Relaxed structures from a DFT study of N on O's site in amorphous InGaZnO4 of low density (5.53 g/cm³)

They can include metastable forms and reference structures, such as a clean host or a free molecule. Learned potentials proposed many of the starting structures, and made any amorphous part.

A periodic cell (Ga24In24NO95Zn24, charge +1), relaxed in r2SCAN:
168
Lattice="12.9385 0 0 0 12.9385 0 0 0 12.9385" pbc="T T T"
Ga 2.201 9.489 0.025
O 10.402 4.382 0.113
O 4.904 5.017 0.092
O 9.292 11.156 0.114
O 9.656 7.59 0.339
O 1.028 8.091 0.263
Ga 7.342 11.067 0.43
O 3.913 9.872 0.533
Ga 3.218 0.507 0.583
Ga 9.453 0.123 0.766
Zn 0.831 1.925 0.846
O 2.199 5.198 0.813
Zn 10.157 9.418 0.843
O 1.373 0.115 0.9
O 5.79 2.17 0.854
O 7.561 5.167 0.876
O 2.883 2.343 1.134
O 12.844 3.516 1.107
O 11.182 0.135 1.436
O 5.521 7.557 1.446
In 12.89 11.661 1.51
Zn 6.271 3.885 1.639
In 3.987 6.144 1.677
O 1.557 10.243 1.725
O 4.357 12.618 1.701
O 7.882 12.748 1.731
In 8.732 6.567 1.902
In 10.917 3.592 1.961
O 6.824 10.307 2.024
Ga 0.838 4.774 2.133
In 0.759 8.153 2.343
O 12.749 6.267 2.421
N 11.253 8.911 2.426
In 3.657 10.763 2.439
In 6.025 0.906 2.499
Ga 6.24 8.728 2.731
O 9.689 2.206 2.758
Ga 3.336 3.082 2.826
O 4.643 4.441 2.826
O 2.698 7.26 2.846
O 10.477 7.737 3.101
O 9.668 5.086 3.166
Zn 10.766 0.548 3.317
O 7.024 2.907 3.27
O 1.787 3.834 3.441
O 7.528 7.534 3.355
Zn 7.754 11.605 3.394
O 12.058 4.13 3.649
O 12.47 11.578 3.601
O 4.337 1.819 3.7
Ga 11.411 5.956 3.741
O 4.761 9.314 3.769
Ga 8.721 3.37 3.925
Ga 11.898 9.848 3.984
O 6.343 12.732 4.199
O 0.5 8.845 4.286
O 3.482 11.666 4.311
Zn 3.73 7.62 4.372
Zn 9.124 8.508 4.424
O 9.595 12.486 4.479
Ga 3.346 0.524 4.63
O 1.583 1.069 4.592
O 8.047 10.132 4.59
In 0.32 2.808 4.727
In 5.67 3.604 4.736
O 11.811 1.25 4.883
Zn 7.042 6.646 5.202
O 7.393 4.726 5.279
O 10.686 9.725 5.347
Zn 4.756 10.562 5.356
In 0.188 12.577 5.442
O 11.911 6.418 5.463
O 9.234 2.717 5.574
O 5.162 6.961 5.564
Ga 9.224 11.067 5.642
O 3.887 3.832 5.721
Zn 0.568 7.597 5.734
O 8.613 7.425 5.954
O 2.512 6.991 6.067
In 6.325 0.305 6.191
In 10.083 0.894 6.173
Zn 2.66 5.114 6.278
O 4.016 0.787 6.367
O 6.253 2.409 6.519
O 12.889 3.85 6.517
O 1.595 11.479 6.561
O 8.323 12.686 6.746
O 11.474 11.944 6.798
Ga 11.738 5.295 6.907
O 5.612 11.351 6.88
In 8.165 3.742 7.029
Ga 4.172 7.43 7.037
O 4.01 9.283 7.077
O 0.233 8.77 7.243
O 0.639 0.933 7.446
In 11.402 9.872 7.405
O 9.125 10.2 7.38
In 4.256 2.729 7.458
Ga 8.797 8.318 7.483
In 2.546 0.032 7.696
O 10.164 4.741 7.681
In 1.993 9.842 7.704
Zn 12.511 2.538 7.858
O 2.57 4.266 8.026
O 10.901 1.443 8.09
O 10.505 8.076 8.223
O 12.82 5.987 8.271
Zn 8.165 11.585 8.311
Ga 4.939 10.482 8.442
O 7.412 8.049 8.637
O 8.153 2.377 8.71
O 4.511 6.655 8.711
In 12.255 12.688 8.686
O 7.741 4.962 8.88
O 3.288 11.335 8.88
O 3.299 1.513 8.962
Ga 1.106 4.858 8.995
Zn 0.235 7.734 8.99
O 5.244 3.711 9.088
O 2.08 8.372 9.147
Zn 6.482 6.429 9.234
O 12.411 10.65 9.219
Ga 9.588 5.008 9.42
O 6.516 11.147 9.386
O 0.219 3.345 9.615
Ga 6.89 3.238 9.732
Zn 3.735 4.739 9.689
In 9.673 1.469 9.842
O 4.961 9.183 9.884
Ga 3.623 7.875 9.955
O 8.589 12.551 9.985
Ga 10.416 8.14 10.073
O 0.978 12.904 10.115
O 2.141 5.752 10.254
In 7.23 9.198 10.326
In 1.653 1.931 10.373
O 6.279 1.429 10.53
O 10.155 3.498 10.483
O 9.901 6.424 10.538
O 9.363 9.59 10.502
Ga 6.821 12.575 10.53
O 11.057 12.927 10.521
Zn 4.413 1.712 10.635
O 12.194 8.35 10.634
Zn 2.6 11.829 10.685
Ga 12.851 10.067 10.951
O 3.184 3.221 11.051
Zn 9.903 11.385 11.093
O 6.347 6.924 11.207
O 7.233 3.899 11.442
O 1.709 10.277 11.387
In 12.011 3.692 11.631
Zn 12.597 -0.001 11.715
O 3.33 0.408 11.689
O 12.525 5.659 11.808
O 3.391 7.65 11.783
O 0.116 1.901 11.922
In 1.493 6.424 12.103
Zn 8.933 3.477 12.264
Ga 6.547 5.447 12.27
O 6.892 9.587 12.285
O 6.589 12.377 12.305
O 8.958 1.448 12.431
Zn 10.803 6.343 12.382
O 12.187 11.097 12.402
In 5.191 8.465 12.525
Zn 6.96 1.404 12.556
Zn 3.45 3.774 12.827

A periodic cell (Ga24In24NO95Zn24, charge +1), relaxed in HSE06:
168
Lattice="12.9385 0 0 0 12.9385 0 0 0 12.9385" pbc="T T T"
Ga 2.22 9.466 0.01
O 10.408 4.351 0.102
O 4.901 4.997 0.116
O 9.29 11.137 0.113
O 1.051 8.071 0.27
O 9.641 7.551 0.379
Ga 7.345 11.042 0.413
Ga 3.214 0.502 0.581
O 3.921 9.836 0.551
Ga 9.448 0.099 0.78
Zn 0.849 1.935 0.827
O 2.202 5.198 0.812
O 1.375 0.119 0.908
O 5.821 2.151 0.893
O 7.547 5.162 0.898
Zn 10.139 9.379 0.867
O 2.895 2.336 1.139
O 12.853 3.513 1.125
O 11.179 0.09 1.435
O 5.51 7.533 1.458
In 12.907 11.656 1.494
Zn 6.276 3.871 1.671
In 3.992 6.115 1.698
O 1.559 10.234 1.707
O 4.352 12.597 1.686
O 7.873 12.73 1.73
In 8.71 6.543 1.929
In 10.935 3.602 1.951
O 6.867 10.262 2.004
Ga 0.85 4.768 2.136
In 0.774 8.135 2.339
O 12.769 6.257 2.44
N 11.243 8.876 2.448
In 3.637 10.757 2.428
In 5.999 0.878 2.505
O 9.735 2.19 2.735
Ga 6.234 8.714 2.726
Ga 3.34 3.071 2.837
O 4.643 4.424 2.846
O 2.705 7.236 2.845
O 10.493 7.73 3.113
O 9.669 5.065 3.166
Zn 10.801 0.518 3.312
O 7.046 2.931 3.311
O 1.786 3.816 3.441
O 7.523 7.53 3.362
Zn 7.74 11.583 3.38
O 12.053 4.125 3.647
O 12.485 11.566 3.588
O 4.326 1.797 3.699
Ga 11.419 5.952 3.744
O 4.755 9.328 3.743
Ga 8.768 3.315 3.892
Ga 11.916 9.837 3.974
O 6.347 12.727 4.191
O 0.515 8.834 4.268
O 3.466 11.671 4.288
Zn 3.718 7.64 4.374
Zn 9.132 8.505 4.432
O 9.618 12.501 4.495
Ga 3.324 0.521 4.637
O 1.567 1.072 4.61
O 8.085 10.142 4.583
In 0.308 2.808 4.724
In 5.689 3.6 4.768
O 11.815 1.249 4.886
Zn 7.023 6.677 5.247
O 10.714 9.735 5.346
O 7.305 4.769 5.403
Zn 4.715 10.563 5.351
In 0.179 12.575 5.439
O 11.912 6.407 5.465
O 9.227 2.741 5.572
O 5.145 7.024 5.576
Ga 9.257 11.071 5.631
O 3.904 3.82 5.735
Zn 0.566 7.6 5.733
O 8.605 7.458 5.973
O 2.507 6.982 6.073
In 6.325 0.293 6.173
In 10.073 0.912 6.155
Zn 2.68 5.107 6.284
O 3.994 0.78 6.367
O 6.241 2.369 6.52
O 12.871 3.844 6.506
O 1.585 11.493 6.561
O 8.319 12.712 6.732
O 11.488 11.941 6.799
Ga 11.737 5.294 6.912
O 5.602 11.358 6.862
In 8.168 3.765 7.037
Ga 4.146 7.458 7.043
O 3.973 9.31 7.061
O 0.236 8.784 7.235
In 11.415 9.883 7.4
O 9.136 10.224 7.37
O 0.635 0.93 7.463
In 4.271 2.714 7.458
Ga 8.803 8.35 7.493
In 2.534 0.044 7.69
O 10.16 4.755 7.689
In 1.977 9.864 7.707
Zn 12.516 2.538 7.853
O 2.564 4.274 8.032
O 10.897 1.441 8.059
O 10.508 8.115 8.229
O 12.823 5.991 8.268
Zn 8.166 11.611 8.288
Ga 4.924 10.511 8.42
O 8.151 2.405 8.708
O 4.504 6.681 8.71
O 7.441 8.064 8.667
In 12.257 12.689 8.676
O 7.739 4.972 8.903
O 3.275 11.356 8.869
O 3.288 1.52 8.951
Ga 1.106 4.869 8.998
Zn 0.232 7.747 8.983
O 5.239 3.695 9.091
O 2.082 8.389 9.134
O 12.436 10.664 9.209
Zn 6.488 6.456 9.257
Ga 9.581 5.014 9.427
O 6.511 11.183 9.367
O 0.221 3.353 9.607
Ga 6.89 3.252 9.741
Zn 3.728 4.74 9.677
In 9.68 1.477 9.79
O 4.971 9.204 9.831
Ga 3.628 7.909 9.944
O 8.591 12.575 9.967
Ga 10.409 8.161 10.074
O 0.976 12.928 10.117
O 2.131 5.751 10.267
In 7.211 9.255 10.303
In 1.647 1.946 10.356
O 11.052 0.004 10.488
O 6.276 1.436 10.542
O 10.161 3.489 10.47
O 9.919 6.435 10.529
O 9.349 9.606 10.496
Ga 6.831 12.597 10.517
Zn 4.403 1.709 10.621
O 12.186 8.377 10.626
Zn 2.59 11.841 10.682
Ga 12.86 10.084 10.944
O 3.17 3.215 11.05
Zn 9.892 11.402 11.089
O 6.314 6.894 11.233
O 1.714 10.28 11.393
O 7.244 3.894 11.452
In 12.009 3.698 11.611
Zn 12.582 0.023 11.695
O 3.343 0.402 11.694
O 12.527 5.648 11.826
O 3.391 7.685 11.765
O 0.118 1.925 11.913
In 1.491 6.414 12.107
Zn 8.947 3.429 12.252
Ga 6.542 5.423 12.291
O 6.862 9.577 12.26
O 6.611 12.355 12.285
Zn 10.779 6.318 12.38
O 12.205 11.121 12.386
O 8.955 1.424 12.461
In 5.199 8.427 12.542
Zn 6.961 1.371 12.575
Zn 3.44 3.771 12.824

A periodic cell (Ga24In24NO95Zn24, net moment 1 μB), relaxed in r2SCAN:
168
Lattice="12.9385 0 0 0 12.9385 0 0 0 12.9385" pbc="T T T"
O 4.801 5 0.049
O 10.419 4.216 0.08
O 9.207 11.641 0.067
O 1.032 8.07 0.293
Ga 7.428 11.165 0.394
O 3.994 9.879 0.505
Ga 3.099 0.543 0.607
O 9.645 7.163 0.583
O 5.593 2.092 0.816
O 7.437 5.001 0.839
O 2.182 5.231 0.836
O 1.286 0.005 0.851
Ga 9.42 0.396 0.967
Zn 0.603 1.764 0.986
O 2.725 2.339 1.226
O 12.8 3.433 1.347
In 12.777 11.45 1.349
O 11.314 0.151 1.371
O 5.579 7.551 1.381
Zn 6.166 3.737 1.616
Zn 10.699 8.278 1.552
In 4.055 6.132 1.659
O 1.657 10.181 1.7
O 4.259 12.609 1.666
O 7.734 12.847 1.811
In 10.821 3.527 2.012
O 6.908 10.316 1.971
Ga 0.842 4.805 2.101
In 8.528 6.228 2.14
N 11.677 9.726 2.116
In 1.087 8.172 2.387
In 3.612 10.769 2.402
In 5.873 0.794 2.516
O 9.716 1.831 2.541
O 12.875 6.364 2.511
Ga 6.288 8.75 2.657
O 4.604 4.394 2.821
Ga 3.234 3.078 2.905
O 2.89 7.261 2.929
O 9.21 4.486 3.018
Zn 11.045 0.273 3.321
O 6.858 2.666 3.275
O 10.231 7.199 3.284
O 7.405 7.472 3.423
Zn 7.764 11.581 3.361
O 1.725 3.946 3.512
O 4.262 1.792 3.713
Ga 8.633 2.864 3.713
O 4.834 9.407 3.708
O 12.582 11.758 3.725
O 11.813 4.233 3.762
Ga 11.57 6.067 3.865
Ga 12.012 10.018 3.993
O 0.477 8.835 4.235
O 3.405 11.698 4.276
O 6.203 12.527 4.27
Zn 3.903 7.741 4.432
Zn 9.145 8.401 4.439
O 9.628 12.426 4.425
O 8.093 10.062 4.534
O 1.55 1.198 4.607
Ga 3.265 0.534 4.674
In 0.237 2.906 4.714
In 5.613 3.568 4.743
O 11.778 1.326 4.889
Zn 5.015 10.863 5.098
Zn 6.993 6.704 5.321
O 10.744 9.71 5.276
O 7.127 4.8 5.438
O 9.035 2.559 5.468
In 0.234 12.695 5.538
O 12.053 6.491 5.579
Ga 9.239 11.019 5.594
O 3.795 3.793 5.685
O 5.162 7.102 5.711
Zn 0.681 7.665 5.756
O 8.621 7.406 6.022
In 10.066 0.863 6.127
O 2.52 6.997 6.117
In 6.318 0.31 6.239
Zn 2.627 5.115 6.254
O 3.96 0.787 6.395
O 6.186 2.376 6.511
O 12.905 3.9 6.54
O 1.605 11.518 6.63
O 8.324 12.648 6.696
O 11.464 11.963 6.809
In 8.146 3.778 6.935
O 5.587 11.351 6.868
Ga 11.752 5.332 6.958
Ga 4.103 7.464 7.15
O 0.272 8.781 7.255
O 3.935 9.277 7.312
O 9.168 10.199 7.345
O 0.638 0.964 7.443
In 11.44 9.882 7.37
In 4.21 2.746 7.455
Ga 8.824 8.328 7.523
O 10.131 4.772 7.62
In 2.549 0.054 7.783
Zn 12.508 2.558 7.846
In 1.946 9.929 7.863
O 10.88 1.494 8.004
O 2.568 4.316 8.038
O 10.543 8.106 8.243
Zn 8.26 11.611 8.314
O 12.758 5.954 8.396
Ga 4.94 10.494 8.455
O 8.123 2.428 8.609
O 7.445 8.103 8.694
In 12.251 12.724 8.685
O 7.722 5.022 8.842
O 4.487 6.689 8.821
O 3.304 1.562 8.997
O 5.224 3.75 9.04
Ga 1.107 4.843 9.033
Zn 0.239 7.717 8.987
O 3.327 11.391 8.972
O 12.595 10.667 9.115
Zn 6.491 6.49 9.281
O 2.033 8.418 9.28
O 6.555 11.182 9.341
Ga 9.546 5.053 9.371
O 0.225 3.309 9.618
In 9.645 1.527 9.742
Ga 6.873 3.273 9.663
Zn 3.75 4.792 9.704
Ga 3.625 7.959 10.016
O 4.988 9.239 10.01
O 8.612 12.61 9.958
O 1.003 0.009 10.089
Ga 10.448 8.193 10.102
O 2.121 5.755 10.288
In 7.33 9.341 10.319
In 1.691 1.951 10.449
O 10.11 3.54 10.404
O 11.085 0.142 10.454
O 6.29 1.463 10.48
O 9.899 6.46 10.52
O 9.459 9.7 10.476
Ga 6.855 12.614 10.515
O 12.23 8.368 10.629
Zn 4.442 1.765 10.668
Zn 2.609 11.88 10.754
Ga 12.897 10.088 10.875
O 3.209 3.274 11.075
O 6.304 6.924 11.242
Zn 10.041 11.471 11.283
O 7.179 3.954 11.358
O 1.717 10.326 11.436
In 11.944 3.62 11.541
Zn 12.603 0.067 11.692
O 3.263 0.516 11.71
O 12.506 5.568 11.855
O 3.347 7.75 11.855
O 0.143 1.945 11.986
In 1.44 6.41 12.105
O 12.101 11.167 12.158
Zn 8.799 3.526 12.315
Ga 6.446 5.418 12.253
Zn 10.71 6.134 12.34
O 7.03 9.618 12.288
O 6.46 12.367 12.258
O 8.826 1.589 12.539
In 5.291 8.528 12.47
Zn 6.878 1.352 12.604
Zn 3.374 3.705 12.898
Ga 2.329 9.369 12.868

A periodic cell (Ga24In24NO95Zn24, net moment 1 μB), relaxed in HSE06:
168
Lattice="12.9385 0 0 0 12.9385 0 0 0 12.9385" pbc="T T T"
O 10.424 4.199 0.074
O 4.794 4.992 0.062
O 9.189 11.633 0.058
O 1.067 8.047 0.303
Ga 7.422 11.142 0.378
O 3.991 9.857 0.518
Ga 3.095 0.529 0.602
O 9.656 7.146 0.6
O 5.609 2.079 0.845
O 2.18 5.223 0.844
O 1.279 0.006 0.851
O 7.417 5.013 0.863
Ga 9.407 0.375 0.976
Zn 0.633 1.785 0.964
O 2.732 2.328 1.224
In 12.772 11.456 1.341
O 11.286 0.119 1.385
O 12.793 3.429 1.362
O 5.56 7.538 1.396
Zn 6.176 3.725 1.643
Zn 10.697 8.277 1.571
In 4.061 6.104 1.679
O 1.651 10.171 1.695
O 4.254 12.6 1.662
O 7.725 12.839 1.819
In 10.817 3.526 2.008
O 6.935 10.284 1.954
Ga 0.839 4.794 2.11
In 8.537 6.223 2.141
N 11.676 9.747 2.116
In 1.126 8.156 2.389
In 3.595 10.771 2.394
In 5.865 0.786 2.526
O 12.9 6.366 2.521
O 9.725 1.84 2.554
Ga 6.287 8.739 2.654
O 4.603 4.377 2.834
Ga 3.237 3.066 2.904
O 2.909 7.24 2.936
O 9.21 4.482 3.009
Zn 11.051 0.268 3.329
O 6.861 2.656 3.305
O 10.243 7.193 3.29
O 7.41 7.463 3.413
Zn 7.753 11.562 3.352
O 1.722 3.92 3.508
O 4.25 1.778 3.716
Ga 8.64 2.865 3.718
O 11.822 4.239 3.744
O 4.835 9.416 3.69
O 12.596 11.759 3.74
Ga 11.59 6.071 3.864
Ga 12.048 10.019 3.994
O 0.494 8.822 4.218
O 3.395 11.703 4.26
O 6.199 12.521 4.266
Zn 3.912 7.757 4.436
Zn 9.151 8.389 4.448
O 9.641 12.435 4.445
O 8.13 10.065 4.522
O 1.537 1.202 4.633
Ga 3.247 0.533 4.681
In 0.223 2.906 4.711
In 5.623 3.549 4.764
O 11.778 1.329 4.897
Zn 5 10.876 5.086
Zn 6.996 6.695 5.322
O 10.777 9.715 5.275
O 9.039 2.575 5.476
O 7.114 4.79 5.472
In 0.222 12.701 5.548
O 12.066 6.479 5.578
Ga 9.277 11.013 5.579
O 3.825 3.798 5.71
O 5.17 7.123 5.716
Zn 0.685 7.67 5.76
O 8.609 7.423 6.035
In 10.058 0.872 6.117
O 2.532 6.997 6.12
In 6.328 0.302 6.225
Zn 2.647 5.116 6.272
O 3.939 0.785 6.396
O 6.175 2.347 6.512
O 12.885 3.891 6.53
O 1.591 11.525 6.635
O 8.32 12.675 6.693
O 11.466 11.962 6.814
In 8.161 3.788 6.943
O 5.583 11.364 6.858
Ga 11.757 5.332 6.962
Ga 4.109 7.478 7.148
O 0.276 8.8 7.252
O 3.932 9.291 7.286
O 9.174 10.215 7.329
In 11.448 9.892 7.37
O 0.63 0.95 7.46
In 4.219 2.73 7.458
Ga 8.824 8.352 7.525
O 10.132 4.786 7.627
In 2.539 0.057 7.775
Zn 12.515 2.553 7.844
In 1.961 9.929 7.836
O 10.877 1.491 7.985
O 2.559 4.319 8.048
O 10.54 8.139 8.244
Zn 8.257 11.627 8.295
O 12.774 5.964 8.385
Ga 4.934 10.512 8.437
O 8.124 2.456 8.615
O 7.468 8.114 8.714
In 12.245 12.72 8.684
O 4.486 6.703 8.815
O 7.72 5.029 8.85
O 3.286 1.562 8.987
O 5.216 3.729 9.048
Ga 1.105 4.852 9.044
Zn 0.241 7.736 8.987
O 3.317 11.399 8.955
O 12.564 10.679 9.123
Zn 6.5 6.511 9.299
O 2.044 8.433 9.258
O 6.555 11.207 9.331
Ga 9.54 5.054 9.376
O 0.226 3.316 9.616
In 9.652 1.533 9.701
Ga 6.869 3.283 9.673
Zn 3.742 4.791 9.694
O 8.612 12.636 9.938
Ga 3.634 7.984 10
O 5 9.253 9.956
O 0.993 0.022 10.095
Ga 10.435 8.209 10.098
O 2.114 5.756 10.303
In 7.307 9.375 10.305
O 11.077 0.156 10.436
In 1.682 1.955 10.438
O 10.117 3.532 10.396
O 6.285 1.469 10.49
O 9.91 6.466 10.509
O 9.435 9.704 10.476
Ga 6.865 12.633 10.505
Zn 4.428 1.756 10.649
O 12.216 8.386 10.623
Zn 2.594 11.88 10.741
Ga 12.887 10.101 10.874
O 3.191 3.263 11.073
O 6.28 6.907 11.261
Zn 10.031 11.479 11.277
O 7.19 3.964 11.363
O 1.705 10.326 11.44
In 11.941 3.626 11.533
Zn 12.589 0.082 11.679
O 3.264 0.506 11.711
O 3.359 7.776 11.83
O 12.51 5.558 11.864
O 0.139 1.962 11.975
In 1.441 6.391 12.117
O 12.099 11.181 12.156
O 6.47 12.348 12.241
Zn 8.809 3.494 12.304
Ga 6.44 5.405 12.271
Zn 10.698 6.121 12.33
O 6.997 9.605 12.268
In 5.287 8.5 12.492
Zn 6.871 1.319 12.622
O 8.812 1.578 12.574
Zn 3.368 3.702 12.892
Ga 2.334 9.362 12.856

A periodic cell (Ga24In24NO95Zn24, charge -1), relaxed in r2SCAN:
168
Lattice="12.9385 0 0 0 12.9385 0 0 0 12.9385" pbc="T T T"
O 10.423 4.237 0.097
O 4.803 5.01 0.079
O 9.236 11.693 0.088
O 1.097 8.065 0.247
Ga 7.453 11.186 0.397
O 4.065 9.906 0.454
Ga 2.967 0.573 0.647
O 9.643 7.206 0.576
O 5.618 2.126 0.81
O 7.458 5.002 0.818
O 2.177 5.194 0.82
O 1.19 12.901 0.807
Ga 9.414 0.455 0.983
Zn 0.149 1.537 1.039
O 11.384 0.226 1.349
O 2.739 2.354 1.256
In 12.755 11.315 1.335
O 5.585 7.543 1.386
O 12.774 3.342 1.459
Zn 10.693 8.357 1.532
Zn 6.153 3.774 1.632
O 1.746 10.204 1.643
In 4.007 6.162 1.665
O 4.198 12.648 1.654
O 7.718 12.864 1.805
In 10.793 3.575 2.05
O 6.919 10.323 1.963
Ga 0.856 4.761 2.081
In 8.543 6.252 2.123
N 11.929 9.531 2.137
In 0.899 8.257 2.349
In 3.639 10.773 2.379
In 5.836 0.803 2.496
O 9.709 1.825 2.529
O 12.876 6.298 2.517
Ga 6.29 8.756 2.651
O 4.586 4.413 2.837
Ga 3.221 3.076 2.917
O 2.814 7.33 2.864
O 9.139 4.473 3.004
Zn 11.07 0.225 3.325
O 6.833 2.664 3.282
O 10.22 7.164 3.293
O 7.41 7.481 3.413
Zn 7.76 11.591 3.364
O 1.721 3.958 3.541
O 4.259 1.799 3.736
Ga 8.607 2.842 3.705
O 4.838 9.418 3.689
O 12.558 11.748 3.733
O 11.717 4.215 3.855
Ga 11.581 6.062 3.875
Ga 12.078 9.957 3.973
O 0.639 8.903 4.338
O 3.409 11.704 4.269
O 6.197 12.534 4.254
Zn 3.831 7.751 4.376
Zn 9.165 8.393 4.424
O 9.62 12.438 4.416
O 8.127 10.064 4.517
O 1.544 1.192 4.615
Ga 3.26 0.533 4.686
In 0.22 2.902 4.702
In 5.596 3.571 4.752
O 11.773 1.315 4.89
Zn 4.997 10.855 5.092
Zn 6.97 6.722 5.294
O 10.783 9.695 5.269
O 9.017 2.561 5.463
O 7.088 4.817 5.471
In 0.235 12.676 5.534
O 12.068 6.501 5.588
O 5.132 7.143 5.644
Ga 9.297 11.002 5.567
O 3.786 3.776 5.706
Zn 0.709 7.666 5.766
O 8.6 7.416 6.012
In 10.06 0.871 6.124
O 2.516 6.951 6.148
In 6.32 0.304 6.226
Zn 2.582 5.071 6.265
O 3.951 0.774 6.413
O 6.182 2.368 6.514
O 12.933 3.9 6.545
O 1.599 11.516 6.653
O 8.324 12.669 6.695
O 11.452 11.954 6.809
In 8.139 3.785 6.935
O 5.594 11.339 6.852
Ga 11.764 5.328 6.952
Ga 4.102 7.455 7.117
O 0.28 8.748 7.298
O 3.93 9.271 7.304
O 9.181 10.207 7.328
O 0.628 0.955 7.438
In 11.462 9.864 7.361
In 4.211 2.729 7.471
Ga 8.825 8.339 7.507
O 10.138 4.771 7.613
In 2.535 0.055 7.81
Zn 12.52 2.553 7.847
In 1.949 9.918 7.869
O 10.88 1.501 8.002
O 2.564 4.283 8.056
O 10.536 8.103 8.235
Zn 8.282 11.624 8.3
O 12.749 5.929 8.417
Ga 4.947 10.493 8.439
O 8.128 2.435 8.613
O 7.46 8.111 8.692
In 12.246 12.716 8.68
O 7.732 5.031 8.84
O 4.505 6.69 8.795
O 3.302 1.556 9.024
O 5.233 3.764 9.03
Ga 1.105 4.817 9.041
Zn 0.272 7.685 9.006
O 3.34 11.39 8.98
O 12.606 10.664 9.115
Zn 6.501 6.498 9.271
O 2.053 8.419 9.303
O 6.567 11.201 9.323
Ga 9.556 5.062 9.367
O 0.227 3.288 9.633
In 9.656 1.537 9.748
Ga 6.873 3.276 9.664
Zn 3.751 4.784 9.705
Ga 3.663 7.962 10.005
O 5.024 9.244 9.976
O 8.623 12.621 9.953
O 1.012 0.01 10.078
Ga 10.454 8.194 10.093
O 2.121 5.745 10.279
In 7.343 9.365 10.304
O 11.094 0.141 10.45
O 10.108 3.551 10.403
O 6.281 1.467 10.473
In 1.69 1.948 10.511
O 9.916 6.461 10.524
O 9.475 9.71 10.469
Ga 6.866 12.625 10.503
O 12.236 8.351 10.62
Zn 4.435 1.747 10.702
Zn 2.621 11.881 10.766
Ga 12.924 10.06 10.868
O 3.224 3.28 11.091
O 6.327 6.925 11.236
Zn 10.068 11.465 11.302
O 7.167 3.958 11.356
O 1.734 10.326 11.438
In 11.927 3.624 11.54
Zn 12.633 0.022 11.67
O 3.211 0.537 11.74
O 3.416 7.727 11.835
O 12.519 5.557 11.883
O 0.083 1.932 11.998
In 1.468 6.4 12.101
O 12.082 11.131 12.13
O 6.484 12.379 12.25
Ga 6.433 5.422 12.254
O 7.07 9.635 12.279
Zn 8.774 3.574 12.362
Zn 10.732 6.164 12.363
O 8.832 1.628 12.54
In 5.335 8.523 12.472
Zn 6.885 1.366 12.598
Zn 3.4 3.674 12.927
Ga 2.381 9.375 12.876
